Relaxed surfaces of Pt4As4S8KNa3 (P1)

Miller indices refer to the conventional cell with roughly a = 8.2 Å, b = 8.2 Å, c = 6.7 Å, alpha = 84.4°, beta = 94.7°, gamma = 90.8°. A slab's termination, or an adsorbate's site, needn't be the most stable one. Unless it was free, the lattice is the bulk crystal's, which may come from another functional.

A (001) slab (8 As, 2 K, 6 Na, 8 Pt and 16 S atoms), relaxed in r2SCAN+rVV10 with the first 8 atoms held:
40
Lattice="8.2336 0 0 -0.1123 8.2386 0 0 0 28.8305" pbc="T T F"
S 5.567 2.916 13.76
S 1.582 7.19 13.846
Na 3.608 0.967 14.428
Na 7.763 0.963 14.417
Na 3.593 5.072 14.431
K 7.66 5.08 14.4
S 5.532 7.248 15.018
S 1.613 2.97 15.067
K 5.703 4.819 8.298
S 5.239 7.929 8.39
Na 7.948 0.924 8.461
S 0.595 3.567 8.454
S 4.068 3.062 10.484
As 5.011 8.231 10.529
As 0.89 4.058 10.552
S -0.094 7.177 10.666
Pt 3.027 1.021 11.078
Pt 3.016 5.07 11.065
Pt 7.204 0.958 11.21
Pt 7.075 5.14 11.173
S 5.02 6.167 11.628
S 1.013 2.047 11.709
As 6.08 3.02 11.661
As 1.976 7.151 11.689
S 4.756 2.504 17.082
As 5.67 7.675 17.142
As 1.598 3.502 17.184
S 0.591 6.626 17.286
Pt 3.72 4.529 17.622
Pt 3.696 0.482 17.724
Pt 7.875 0.419 17.75
Pt 7.764 4.587 17.785
S 1.675 1.5 18.343
As 6.747 2.469 18.285
S 5.73 5.626 18.251
As 2.673 6.582 18.288
Na 4.964 7.981 20.315
S 6.091 2.335 20.364
Na 3.772 3.893 20.414
S 2.57 6.439 20.458

A (001) slab (12 As, 3 K, 9 Na, 12 Pt and 24 S atoms), relaxed in r2SCAN+rVV10 with the first 28 atoms held:
60
Lattice="8.2336 0 0 -0.1123 8.2386 0 0 0 35.4501" pbc="T T F"
S 5.567 2.916 13.76
S 1.582 7.19 13.846
Na 3.608 0.967 14.428
Na 7.763 0.963 14.417
Na 3.593 5.072 14.431
K 7.66 5.08 14.4
S 5.532 7.248 15.018
S 1.613 2.97 15.067
S 4.737 2.545 17.102
As 1.606 3.535 17.196
S 0.592 6.654 17.178
As 5.65 7.69 17.17
Pt 7.888 0.433 17.707
Pt 3.688 0.526 17.747
Pt 3.718 4.557 17.722
Pt 7.754 4.625 17.743
As 6.758 2.49 18.248
S 5.728 5.645 18.31
As 2.637 6.633 18.303
S 1.656 1.516 18.353
S 6.221 2.368 20.38
S 2.235 6.642 20.466
Na 0.183 0.415 21.037
Na 4.262 0.419 21.048
K 0.08 4.533 21.019
Na 4.246 4.524 21.05
S 6.186 6.7 21.638
S 2.266 2.422 21.686
K 5.703 4.819 8.298
S 5.239 7.929 8.39
Na 7.948 0.924 8.461
S 0.595 3.567 8.454
S 4.068 3.062 10.484
As 5.011 8.231 10.529
As 0.89 4.058 10.552
S -0.094 7.177 10.666
Pt 3.027 1.021 11.078
Pt 3.016 5.07 11.065
Pt 7.204 0.958 11.21
Pt 7.075 5.14 11.173
S 5.02 6.167 11.628
S 1.013 2.047 11.709
As 6.08 3.02 11.661
As 1.976 7.151 11.689
S 5.409 1.957 23.702
As 2.251 2.954 23.804
As 6.323 7.127 23.761
S 1.244 6.078 23.906
Pt 4.373 3.981 24.242
Pt 4.237 8.173 24.344
Pt 0.184 4.039 24.404
Pt 0.183 8.11 24.37
As 7.401 1.922 24.904
S 6.384 5.078 24.871
As 3.327 6.034 24.907
S 2.328 0.952 24.963
Na 5.617 7.433 26.934
S 6.745 1.787 26.983
Na 4.426 3.345 27.034
S 3.223 5.892 27.078
